Relaxed surfaces of La4Y2O9 (C2/m)

Miller indices refer to the conventional cell with roughly a = 14.2 Å, b = 3.7 Å, c = 8.9 Å, beta = 99.0°. A slab's termination, or an adsorbate's site, needn't be the most stable one. Unless it was free, the lattice is the bulk crystal's, which may come from another functional.

A (401) slab (24 La, 54 O and 12 Y atoms), relaxed in r2SCAN with the first 30 atoms held:
90
Lattice="3.8457 0 0 -1.9228 20.6555 0 0 0 32.3629" pbc="T T F"
O 1.923 8.192 13.663
O 0 1.284 13.898
O 0 15.153 13.857
Y 1.923 0.316 14.491
La 0 7.06 14.457
La 1.923 13.967 14.475
O 1.923 19.062 14.598
O 0 12.158 14.721
O 1.923 5.254 14.843
Y 0 3.345 14.95
La 1.923 10.349 14.966
La 0 17.255 14.984
O 1.923 2.376 15.543
O 0 9.163 15.584
O 1.923 16.123 15.778
O 0 20.35 16.585
O 0 6.655 16.779
O 1.923 13.442 16.82
La 1.923 5.47 17.397
Y 0 12.473 17.413
La 1.923 19.218 17.378
O 1.923 10.564 17.52
O 0 3.66 17.642
O 0 17.412 17.765
La 1.923 1.851 17.888
La 0 8.758 17.906
Y 1.923 15.502 17.872
O 0 0.665 18.505
O 0 14.534 18.464
O 1.923 7.626 18.7
O 0 4.59 7.928
O 1.923 11.543 8
O 0 18.392 8.152
La 1.923 3.474 8.548
La 0 10.413 8.688
Y 1.923 17.444 8.723
O 0 15.24 8.946
O 0 1.4 9.05
La 1.923 13.605 9.111
La 0 6.69 9.164
O 1.923 8.489 9.16
Y 0 20.352 9.27
O 1.923 5.533 9.759
O 1.923 19.375 9.801
O 0 12.435 9.93
O 1.923 16.764 10.771
O 1.923 3.026 10.866
O 0 9.855 10.99
La 0 1.844 11.513
Y 1.923 8.85 11.528
La 0 15.575 11.499
O 0 6.89 11.614
O 1.923 0.017 11.679
O 1.923 13.775 11.837
Y 0 11.872 12.039
La 1.923 5.115 12.056
La 1.923 18.851 12.094
O 1.923 10.917 12.639
O 0 17.686 12.694
O 0 3.973 12.854
O 0 11.845 19.509
O 1.923 4.901 19.724
O 1.923 18.787 19.668
Y 0 3.946 20.324
La 1.923 10.703 20.307
La 0 17.622 20.269
O 1.923 2.043 20.526
O 0 8.928 20.749
O 1.923 15.801 20.684
Y 1.923 6.968 20.835
La 0 0.243 20.864
La 0 13.974 20.85
O 0 5.963 21.373
O 1.923 12.792 21.497
O 0 19.709 21.592
O 0 3.383 22.433
O 1.923 10.285 22.604
O 0 17.099 22.562
Y 1.923 16.122 23.093
O 1.923 7.329 23.202
La 0 9.128 23.199
La 1.923 2.213 23.252
O 0 14.418 23.313
O 0 0.578 23.417
Y 0 19.03 23.64
La 0 5.405 23.675
La 1.923 12.344 23.815
O 1.923 18.082 24.211
O 1.923 4.275 24.363
O 0 11.228 24.434
